Relaxed structures from a DFT study of interstitial H in amorphous In-Ga-Zn oxide (In:Ga:Zn = 2:3:1)

They can include metastable forms and reference structures, such as a clean host or a free molecule. Learned potentials proposed many of the starting structures, and made any amorphous part.

A periodic cell (Ga36HIn24O102Zn12, charge -1), relaxed in r2SCAN:
175
Lattice="12.9451 0 0 0 12.9451 0 0 0 12.9451" pbc="T T T"
Ga 3.477 9.198 0.059
In 12.941 3.455 0.188
In 2.852 5.667 0.256
O 10.358 9.18 0.302
O 0.247 1.274 0.356
O 11.895 5.289 0.358
O 5.689 0.099 0.488
In 7.777 0.23 0.642
O 7.12 3.435 0.595
Ga 12.753 6.881 0.642
O 0.713 11.549 0.559
O 9.363 1.746 0.932
O 6.439 6.446 0.901
Zn 5.329 3.394 1.055
O 1.742 4.034 1.072
O 0.073 9.226 1.441
O 6.88 9.299 1.435
In 1.87 0.637 1.544
O 1.479 6.892 1.512
In 11.23 1.092 1.742
O 4.006 2.187 1.725
O 4.191 4.861 1.693
In 8.068 7.58 1.664
O 8.885 5.36 1.88
O 3.144 9.403 1.923
Ga 8.124 2.75 2.009
O 11.853 3.058 2.045
Ga 10.974 8.909 2.024
O 8.45 11.756 2.019
O 11.645 7.16 2.14
In 10.919 5.089 2.322
Ga 12.908 11.124 2.27
In 5.185 0.56 2.512
O 7.131 1.289 2.469
Ga 2.872 3.53 2.459
O 11.152 10.689 2.548
Ga 1.513 8.638 2.555
Zn 5.493 5.959 2.732
Ga 7.147 10.606 2.684
O 12.852 12.938 2.793
O 9.415 8.453 2.944
O 3.16 12.534 2.861
Ga 3.741 10.737 3.117
O 5.496 11.371 3.081
O 1.82 2.058 3.227
Zn 0.917 5.895 3.291
O 8.998 3.376 3.516
O 6.434 4.214 3.457
O 1.139 10.342 3.455
O 10.462 0.748 3.702
Zn 0.093 3.027 3.666
Ga 8.173 5.127 3.691
O 7.219 6.766 3.675
In 9.721 11.713 3.725
O 2.303 4.66 3.864
O 12.326 4.863 3.917
O 1.144 7.653 4.075
O 8.177 10.434 4.246
O 4.889 1.595 4.441
O 4.535 6.59 4.36
O 9.765 5.905 4.516
Ga 9.604 7.761 4.622
Ga 12.379 0.118 4.659
In 2.801 0.831 4.781
Ga 5.62 3.305 4.8
O 3.315 10.211 4.885
In 9.275 1.932 5.017
Ga 3.328 5.484 5.147
O 12.6 1.863 5.179
O 11.158 8.637 5.163
Ga 1.533 10.697 5.238
O 11.25 11.73 5.26
O 8.01 0.334 5.408
Ga 12.922 8.022 5.43
O 1.151 12.486 5.358
O 5.898 9.24 5.46
In 6.122 7.164 5.584
O 4.352 4.113 5.861
In 11.283 5.034 5.856
Ga 7.572 9.95 5.885
O 8.354 8.099 5.994
O 4.104 12.492 6.033
O 6.824 2.766 6.126
Ga 4.717 10.598 6.111
In 5.972 0.684 6.154
O 10.078 3.369 6.232
O 0.511 9.597 6.319
O 12.614 6.588 6.474
O 6.492 11.464 6.487
O 2.389 1.954 6.61
O 2.448 6.243 6.586
In 11.314 10.215 6.644
Ga 0.561 2.325 6.728
O 7.339 5.539 6.652
O 0.104 4.082 6.786
O 9.054 10.673 7.053
Ga 8.486 12.523 7.059
O 9.937 0.693 7.302
Ga 8.503 6.763 7.401
Ga 6.778 3.992 7.542
Ga 0.981 5.527 7.546
O 10.181 6.076 7.545
Zn 3.636 3.363 7.592
O 5.373 7.331 7.61
Zn 3.176 0.391 7.708
O 4.888 1.458 7.864
Zn 3.544 7.059 7.897
O 4.571 10.185 7.981
O 12.889 1.397 8.177
In 9.966 2.659 8.154
O 11.069 8.781 8.314
O 7.302 0.077 8.431
Zn 5.897 11.537 8.432
O 2.21 11.855 8.376
O 5.23 4.295 8.543
H 0.666 9.13 8.463
O 11.896 11.356 8.47
O 2.232 4.457 8.66
Ga 11.38 6.884 8.688
Zn 0.52 12.546 8.696
O 8.019 3.223 8.751
O 7.991 7.814 8.793
Zn 10.618 12.759 8.924
O 0.232 6.511 8.997
In 8.987 9.623 9.028
O 11.296 3.973 9.166
In 5.964 8.508 9.207
O 0.654 9.344 9.416
O 3.124 8.014 9.483
In 3.021 10.264 9.517
O 7.049 10.352 9.481
Ga 5.005 1.389 9.705
Ga 11.828 9.959 9.749
O 3.19 1.63 9.785
O 10.509 1.431 9.925
In 12.439 2.345 9.982
O 9.568 11.542 10.024
Ga 5.257 4.42 10.378
In 7.626 12.319 10.405
Ga 7.78 2.739 10.543
Ga 2.159 4.411 10.476
O 10.724 6.418 10.479
In 1.338 7.557 10.536
O 5.389 12.686 10.511
O 0.493 0.364 10.677
O 5.935 2.683 10.682
O 10.276 9.204 10.681
Ga 10.608 4.597 10.777
Ga 2.095 1.265 11.157
O 1.194 2.958 11.174
O 6.338 5.602 11.246
O 8.89 4.04 11.277
O 6.182 8.49 11.309
O 8.149 1.157 11.444
O 3.753 4.475 11.4
O 12.248 10.81 11.432
O 1.458 5.767 11.571
O 11.397 3.139 11.753
Zn 10.065 1.611 11.905
Ga 10.44 7.758 11.858
O 12.497 7.945 12.049
O 1.951 9.209 11.957
In 10.002 10.903 12.14
Ga 5.682 7.028 12.248
Ga 4.534 12.377 12.2
O 7.908 11.374 12.283
Ga 12.719 12.613 12.255
O 2.911 0.336 12.519
Ga 0.318 9.742 12.61
Zn 6.55 9.955 12.557
O 4.612 10.56 12.562
O 8.95 7.022 12.668
In 7.942 5.195 12.76
O 3.957 7.421 12.756
O 10.91 12.806 12.759

A periodic cell (Ga36HIn24O102Zn12, charge -1), relaxed in HSE06:
175
Lattice="12.9451 0 0 0 12.9451 0 0 0 12.9451" pbc="T T T"
Ga 3.47 9.183 0.072
In 12.937 3.43 0.189
In 2.843 5.677 0.242
O 10.329 9.195 0.306
O 0.242 1.26 0.352
O 11.928 5.261 0.388
O 5.678 0.085 0.486
In 7.757 0.219 0.643
O 7.15 3.463 0.615
Ga 12.755 6.868 0.64
O 0.709 11.537 0.564
O 9.365 1.715 0.931
O 6.465 6.459 0.894
O 1.753 4.022 1.031
Zn 5.371 3.45 1.127
In 1.837 0.6 1.546
O 1.47 6.884 1.515
O 0.059 9.222 1.454
O 6.916 9.302 1.451
In 11.224 1.075 1.735
O 4.179 4.901 1.685
In 8.078 7.578 1.671
O 4.053 2.23 1.76
O 8.907 5.356 1.894
O 3.139 9.389 1.941
Ga 8.145 2.731 2
O 11.845 3.031 2.037
Ga 10.964 8.897 2.012
O 8.445 11.774 2.03
O 11.635 7.152 2.125
In 10.929 5.088 2.308
Ga 12.908 11.101 2.269
O 7.115 1.295 2.436
Ga 2.868 3.536 2.432
In 5.177 0.568 2.492
Ga 1.506 8.633 2.556
O 11.155 10.669 2.555
Zn 5.485 5.983 2.743
Ga 7.149 10.62 2.69
O 3.162 12.537 2.839
O 12.832 12.922 2.779
O 9.423 8.432 2.955
Ga 3.743 10.738 3.11
O 5.493 11.376 3.067
O 1.822 2.049 3.194
Zn 0.903 5.893 3.301
O 8.972 3.361 3.522
O 6.418 4.227 3.464
O 1.142 10.338 3.455
O 10.454 0.732 3.691
Zn 0.084 3.01 3.657
Ga 8.172 5.125 3.681
O 7.22 6.762 3.679
In 9.744 11.697 3.708
O 2.306 4.665 3.842
O 12.306 4.847 3.906
O 1.115 7.655 4.071
O 8.194 10.455 4.244
O 4.892 1.605 4.428
O 4.542 6.596 4.387
O 9.749 5.895 4.543
Ga 9.604 7.749 4.635
Ga 12.398 0.101 4.652
In 2.815 0.84 4.753
Ga 5.603 3.318 4.801
O 3.323 10.224 4.88
In 9.307 1.928 5.003
Ga 3.32 5.487 5.139
O 12.604 1.844 5.173
O 11.142 8.637 5.191
Ga 1.544 10.696 5.241
O 11.261 11.725 5.258
O 1.175 12.489 5.304
O 8.002 0.396 5.437
Ga 12.907 8.027 5.435
O 5.918 9.27 5.441
In 6.13 7.194 5.585
O 4.319 4.107 5.848
In 11.274 5.029 5.862
Ga 7.592 9.961 5.878
O 8.346 8.102 5.991
O 4.142 12.503 5.975
In 5.968 0.71 6.14
O 6.776 2.788 6.144
Ga 4.735 10.616 6.096
O 10.098 3.342 6.235
O 0.497 9.605 6.3
O 12.61 6.574 6.451
O 6.539 11.492 6.475
O 2.386 1.952 6.575
O 2.444 6.237 6.583
Ga 0.561 2.323 6.721
O 7.331 5.557 6.684
In 11.312 10.22 6.655
O 0.104 4.079 6.769
O 9.057 10.675 7.066
Ga 8.463 12.523 7.058
O 9.929 0.671 7.322
Ga 8.499 6.779 7.415
Ga 0.974 5.524 7.538
O 10.181 6.098 7.549
Zn 3.623 3.373 7.588
Ga 6.779 4.004 7.555
O 5.376 7.378 7.585
Zn 3.173 0.374 7.654
O 4.884 1.401 7.878
Zn 3.539 7.112 7.857
O 4.594 10.224 7.949
O 12.907 1.408 8.182
In 9.959 2.627 8.151
O 2.166 11.838 8.216
O 11.055 8.785 8.318
Zn 5.933 11.544 8.407
O 7.32 0.072 8.46
O 5.228 4.285 8.549
H 0.702 9.182 8.506
O 11.889 11.343 8.484
O 8.029 3.217 8.748
O 2.205 4.436 8.656
Ga 11.387 6.895 8.695
Zn 0.525 12.541 8.689
O 7.962 7.842 8.783
Zn 10.601 12.736 8.939
O 0.244 6.527 8.98
In 8.969 9.623 9.042
O 11.279 3.94 9.155
In 5.911 8.543 9.203
O 3.203 8.014 9.474
O 0.629 9.328 9.463
O 7.041 10.354 9.493
In 3.118 10.483 9.598
Ga 4.997 1.374 9.719
O 3.194 1.622 9.816
Ga 11.818 9.944 9.756
O 10.525 1.418 9.928
In 12.436 2.336 9.98
O 9.552 11.527 10.044
Ga 5.251 4.413 10.383
In 7.617 12.315 10.423
Ga 7.778 2.736 10.538
Ga 2.147 4.414 10.471
O 10.722 6.404 10.471
In 1.434 7.585 10.488
O 5.414 12.705 10.555
O 0.498 0.353 10.685
O 5.94 2.683 10.662
O 10.266 9.196 10.681
Ga 10.595 4.584 10.751
Ga 2.09 1.263 11.175
O 1.18 2.957 11.162
O 8.883 4.042 11.271
O 6.33 5.587 11.262
O 6.169 8.49 11.302
O 8.153 1.159 11.439
O 3.741 4.482 11.382
O 12.235 10.791 11.449
O 1.48 5.806 11.54
O 11.397 3.145 11.743
Zn 10.067 1.602 11.901
Ga 10.447 7.755 11.859
O 1.912 9.101 12.045
O 12.442 7.929 12.077
In 9.995 10.899 12.138
Ga 5.688 7.028 12.245
Ga 4.511 12.349 12.206
O 7.911 11.375 12.292
Ga 12.72 12.588 12.253
O 2.908 0.352 12.548
Ga 0.288 9.702 12.613
Zn 6.541 9.947 12.575
O 8.98 7.004 12.689
O 4.616 10.555 12.67
In 7.951 5.203 12.756
O 3.977 7.412 12.779
O 10.916 12.791 12.76
